Relaxed point defects in SnGe3Se8O24 (P-1)

Each is one defect in a periodic cell, named by the atoms that it adds and removes. Nearby atoms may have rearranged, and its site needn't be the most stable one. Unless it was free, the lattice is the bulk crystal's, which may come from another functional.

As in place of one Se atom (AsGe6O48Se15Sn2, charge +1), loosely relaxed in r2SCAN+rVV10:
72
Lattice="-0.1793 -6.8023 -7.3541 0.2784 -6.8288 7.3781 -10.2223 0.0614 0.5087" pbc="T T T"
Se -2.739 -5.618 -5.893
Se -7.646 -5.647 -5.581
O -4.902 -7.402 -5.446
Se -0.183 -8.982 -4.968
O -10.118 -7.306 -4.974
O -1.564 -8.608 -4.013
O -6.642 -8.527 -3.881
O -1.241 -4.597 -3.947
O -4.131 -8.922 -3.483
Ge -2.637 -10.067 -3.41
Ge -7.626 -3.576 -3.276
Ge -7.657 -10.01 -3.228
O -9.203 -8.913 -3.217
O -6.116 -4.637 -3.247
O -3.619 -4.965 -2.938
O -8.626 -5.144 -2.718
As -10.168 -4.567 -2.364
O -2.357 -2.892 -1.968
Se -5.054 -11.371 -1.867
Se -4.968 -4.612 -1.939
Se -10.11 -11.292 -1.71
O -2.378 -9.571 -1.613
O -7.332 -9.48 -1.452
O -0.521 -5.42 -1.524
O -7.424 -3.021 -1.493
O -5.239 -6.216 -1.404
Se -2.672 -7.941 -1.164
Se -7.591 -7.812 -1.106
O -4.197 -1.57 -0.623
O -9.133 -8.018 -0.375
O -4.047 -8.235 -0.174
O -9.169 -1.627 -0.232
O -1.685 -1.244 -0.123
O -3.498 -12.605 0.113
O -1.47 -7.894 0.084
O -6.663 -1.166 0.193
O -6.615 -7.744 0.327
Ge -5.022 -6.7 0.411
O -8.477 -12.445 0.486
O -3.419 -5.687 0.458
O -1.044 -12.064 0.603
Sn -10.117 -6.541 0.622
O -8.441 -5.446 0.633
O -5.946 -12.185 0.902
O -5.921 -5.15 1.021
O -0.932 -5.241 1.166
O -2.933 -10.833 1.918
Se -2.456 -5.516 1.894
Se -7.345 -5.377 1.961
Se -0.028 -9.198 2.177
O -4.892 -7.307 2.207
O -2.783 -3.849 2.174
O -7.671 -10.836 2.309
O -7.672 -3.731 2.321
Se -5.188 -8.974 2.47
O -9.627 -7.6 2.464
Se -5.076 -2.16 2.548
O -1.461 -8.821 2.998
O -6.574 -8.796 3.504
Ge -2.523 -10.287 3.664
O -4.021 -9.167 3.745
O -0.899 -4.357 3.897
O -5.963 -4.359 4.15
O -9.25 -9.655 4.296
O -3.447 -4.787 4.555
O -8.534 -4.697 4.667
O 0.006 -6.226 5.383
O -5.216 -6.241 5.77
Se -2.464 -8.094 5.896
Se -7.473 -8.178 6.239
Sn 0.25 -6.884 7.3
Ge -4.845 -6.905 7.51

As in place of one Se atom (AsGe12O96Se31Sn4, charge -1), relaxed in r2SCAN+rVV10:
144
Lattice="0.0991 -13.6311 0.024 -10.4016 -6.7409 -6.8453 9.9439 6.7674 -7.8868" pbc="T T T"
O 2.076 -10.726 -12.965
O 2.031 -3.929 -12.967
O -0.059 -7.397 -12.848
O -0.106 -0.586 -12.821
Se -0.383 -9.016 -12.426
Se -0.436 -2.216 -12.422
O 3.32 -8.716 -11.791
O 3.257 -1.9 -11.806
O -1.801 -8.705 -11.498
O -1.857 -1.895 -11.508
Ge 2.326 -10.216 -11.163
Ge 2.275 -3.412 -11.173
O 3.726 2.266 -11.16
O 0.771 -9.12 -11.126
O 3.793 -4.544 -11.143
O 0.715 -2.319 -11.126
O -1.305 -11.273 -10.964
O -1.358 -4.46 -10.969
O -4.333 -15.861 -10.921
Ge -2.864 -10.177 -10.915
O -4.372 -9.042 -10.932
Ge -2.919 -3.369 -10.926
O 1.263 -11.693 -10.582
O 1.216 -4.886 -10.585
O -3.828 -11.692 -10.27
O -3.899 -4.876 -10.279
Se 4.879 2.179 -9.859
Se 4.931 -4.632 -9.836
Se -0.157 -11.375 -9.669
Se -0.206 -4.564 -9.674
O 2.666 -9.687 -9.379
O 4.613 -6.265 -9.396
O 2.627 -2.876 -9.396
O 4.555 0.545 -9.403
O -0.489 -13.003 -9.259
Se -5.237 -11.387 -9.325
O -0.541 -6.192 -9.271
Se -5.294 -4.572 -9.324
Se 7.273 -8.103 -9.191
Se 7.246 -1.279 -9.187
O -2.609 -9.667 -9.111
O -2.668 -2.857 -9.127
Se 2.305 -8.054 -8.962
Se 2.262 -1.242 -8.983
O -7.487 -16.454 -8.859
O -5.551 -13.025 -8.877
O -7.516 -9.626 -8.857
O -5.608 -6.206 -8.884
Se -2.887 -14.848 -8.671
Se -2.929 -8.031 -8.672
Se -7.896 -8.005 -8.454
Se -7.871 -14.825 -8.428
O 5.839 -8.351 -8.275
O 5.795 -1.552 -8.304
O 0.882 -8.388 -8.078
O 0.837 -1.582 -8.104
O 8.275 5.584 -7.88
O -4.321 -15.117 -7.773
O -4.367 -8.299 -7.774
O 8.319 -1.261 -7.842
O -9.313 -8.332 -7.554
O 3.367 -7.908 -7.599
Ge 4.922 -6.828 -7.607
O 6.48 -5.751 -7.62
O 3.318 -1.096 -7.616
Ge 4.881 -0.028 -7.623
O 6.435 1.047 -7.627
O -9.263 -15.192 -7.52
O 1.527 -12.428 -7.362
O 1.475 -5.603 -7.377
O -1.894 -1.175 -7.364
Sn -0.232 0.009 -7.366
O -1.835 -7.991 -7.339
Sn -0.185 -6.787 -7.346
O 8.97 -5.271 -7.15
O -6.786 -14.678 -7.078
Ge -5.244 -13.591 -7.091
O -3.685 -12.517 -7.101
O -6.836 -7.836 -7.082
Ge -5.284 -6.766 -7.096
O -3.736 -5.699 -7.116
O 8.917 1.532 -7.116
O 4.007 -5.305 -6.946
O 3.958 1.502 -6.944
O -8.653 -19.173 -6.842
O -8.673 -12.398 -6.836
O -1.263 -5.183 -6.658
O -1.207 -12.016 -6.632
O -6.154 -12.072 -6.401
O -6.214 -5.237 -6.428
Se 7.549 -5.606 -6.262
Se 7.493 1.193 -6.255
Se 2.566 -5.544 -6.035
Se 2.519 1.239 -6.05
O 5.24 -7.395 -5.821
O 7.188 -3.973 -5.849
O 5.179 -0.593 -5.838
O 7.122 2.832 -5.847
Se -2.622 -12.362 -5.739
Se -2.672 -5.512 -5.743
O 2.308 -10.752 -5.589
O 2.296 -3.899 -5.636
Se -7.598 -12.343 -5.506
Se -7.656 -5.501 -5.536
O 0.119 -0.586 -5.458
Se 4.93 -9.031 -5.384
O 0.181 -7.412 -5.439
O -3.081 -3.888 -5.365
Se 4.867 -2.23 -5.381
O -4.909 -14.164 -5.311
O -2.994 -10.731 -5.322
O -4.972 -7.334 -5.31
Se -0.155 -9.038 -5.036
Se -0.205 -2.219 -5.011
Se -5.227 -15.799 -4.862
Se -5.292 -8.969 -4.877
O 3.536 -8.732 -4.426
O 3.489 -1.933 -4.415
O -1.582 -8.722 -4.131
O -1.636 -1.868 -4.123
Ge 2.556 -10.239 -3.787
O 4.057 -4.545 -3.798
Ge 2.473 -3.464 -3.782
O 0.978 -2.265 -3.757
O 3.972 2.255 -3.792
O 0.994 -9.151 -3.739
O -1.161 -4.456 -3.663
O -4.095 -15.892 -3.559
O -1.081 -11.288 -3.597
O -4.158 -9.063 -3.567
Ge -2.651 -3.4 -3.567
Ge -2.64 -10.192 -3.544
O 1.461 -4.892 -3.279
O 1.494 -11.717 -3.213
O -3.621 -11.704 -2.909
O -3.691 -4.898 -2.938
Se 0.072 -11.394 -2.303
As 0.011 -4.566 -2.277
O -0.266 -13.02 -1.9
O -0.325 -6.28 -1.928
O -2.39 -9.688 -1.746
O -2.487 -2.873 -1.747
Sn 0.031 -6.809 -0.055
Sn -0.002 -0.008 -0.012
